Relaxed point defects in CN2Be5 (I-4m2)

Each is one defect in a periodic cell, named by the atoms that it adds and removes. Nearby atoms may have rearranged, and its site needn't be the most stable one. Unless it was free, the lattice is the bulk crystal's, which may come from another functional.

One N vacancy (Be85C17N33, net moment 1 μB), relaxed in r2SCAN:
135
Lattice="-4.434 7.39 -6.2467 -7.39 -4.434 -6.2467 -7.39 -4.434 6.2467" pbc="T T T"
N -13.293 1.451 -10.46
N -10.362 1.458 -10.455
Be -11.826 1.198 -9.36
Be -8.896 4.439 -9.367
N -11.823 -0.131 -8.265
N -14.777 -0.003 -8.265
N -8.872 -0.011 -8.269
N -8.925 2.955 -8.279
Be -10.471 2.956 -7.506
Be -7.41 2.952 -7.453
Be -16.253 0.013 -7.44
Be -13.312 -0.043 -7.436
Be -10.334 -0.045 -7.44
Be -14.789 -1.48 -7.219
Be -11.82 -1.515 -7.221
Be -8.858 -1.489 -7.228
Be -11.824 1.354 -7.25
Be -8.9 1.495 -7.233
Be -8.901 4.413 -7.231
C -13.283 1.466 -6.258
C -10.366 1.468 -6.261
C -7.401 1.479 -6.263
C -7.402 4.427 -6.256
C -7.39 -4.434 -6.229
C -16.266 -1.474 -6.229
C -13.304 -1.487 -6.238
C -10.339 -1.488 -6.24
C -7.386 -1.476 -6.245
Be -16.26 -2.957 -5.257
Be -13.302 -2.956 -5.259
Be -10.344 -2.955 -5.257
Be -7.389 -2.956 -5.251
Be -16.251 0.011 -5.265
Be -13.294 -0.006 -5.263
Be -10.357 -0.001 -5.265
Be -7.396 0.005 -5.27
Be -7.402 2.95 -5.274
Be -10.36 2.957 -5.296
Be -4.435 5.912 -5.251
Be -8.869 -1.469 -5.058
Be -5.91 -1.462 -5.064
Be -11.825 1.475 -5.067
Be -8.881 1.48 -5.065
Be -5.912 1.478 -5.067
Be -8.878 4.434 -5.058
Be -5.914 4.418 -5.064
Be -11.82 -4.433 -5.041
Be -8.855 -4.437 -5.017
Be -17.75 -1.475 -5.017
Be -14.784 -1.479 -5.041
Be -11.824 -1.482 -5.042
N -14.786 -2.956 -4.22
N -11.819 -2.956 -4.22
N -8.853 -2.936 -4.208
N -5.921 -2.929 -4.213
N -14.78 0.003 -4.227
N -11.824 -0.001 -4.227
N -8.872 0.013 -4.234
N -5.909 0.013 -4.237
N -5.915 2.944 -4.237
N -8.88 2.956 -4.244
Be -13.296 -5.918 -3.123
Be -10.318 -5.917 -3.121
Be -16.285 -2.964 -3.119
Be -13.302 -2.956 -3.121
Be -10.319 -2.948 -3.119
Be -7.388 -2.676 -3.113
Be -13.308 0.006 -3.123
Be -10.349 0.006 -3.125
Be -4.435 -0.015 -3.122
Be -7.392 0.075 -3.115
Be -4.432 2.881 -3.115
Be -10.35 2.957 -3.134
Be -7.389 2.971 -3.122
N -13.293 -4.434 -2.022
N -10.289 -4.433 -2.032
N -13.311 -1.478 -2.022
N -10.342 -1.467 -2.022
N -4.437 -1.475 -2.019
N -7.391 -1.347 -2.018
N -4.43 1.443 -2.012
N -13.303 1.477 -2.015
N -10.351 1.484 -2.014
N -7.394 1.513 -2.012
Be -8.743 -4.434 -1.26
Be -14.776 -7.391 -1.186
Be -14.785 -4.426 -1.2
Be -11.804 -4.43 -1.207
Be -11.819 -1.486 -1.2
Be -2.961 -1.491 -1.193
Be -8.88 -1.434 -1.193
Be -5.902 -1.435 -1.19
Be -11.828 1.479 -1.186
Be -8.88 1.493 -1.187
Be -5.912 1.478 -1.185
Be -2.944 1.463 -1.187
Be -13.298 -5.902 -0.984
Be -10.313 -5.891 -0.984
Be -13.302 -2.956 -0.986
Be -10.314 -2.973 -0.986
Be -7.39 -2.832 -1.003
Be -13.306 -0.01 -0.984
Be -10.356 0.011 -0.981
Be -7.394 0.037 -0.974
Be -4.425 0.002 -0.973
Be -1.476 -0.008 -0.969
Be -10.348 2.965 -0.969
C -11.812 -5.905 -0.009
C -11.813 -2.957 -0.016
C -8.848 -2.946 -0.014
C -5.932 -2.944 -0.011
C -11.828 -0.002 0.001
C -8.875 0.01 0.007
C -5.911 0.009 0.009
C -2.949 -0.004 0.018
Be -11.813 -4.428 0.972
Be -8.854 -4.435 0.951
Be -11.818 -1.483 0.977
Be -8.857 -1.477 0.981
Be -5.921 -1.472 0.983
Be -2.963 -1.489 0.981
Be -10.336 -5.912 1.188
Be -10.333 -2.958 1.181
Be -7.389 -2.953 1.18
Be -10.345 -0.009 1.189
Be -7.391 0.004 1.205
N -10.334 -4.434 2.003
N -7.39 -4.434 2.005
N -10.342 -1.491 2.012
N -7.39 -1.477 2.019
N -4.434 -1.482 2.019
Be -8.864 -4.435 3.113
Be -8.865 -1.484 3.122
N -8.863 -2.962 4.233
N -5.911 -2.955 4.232
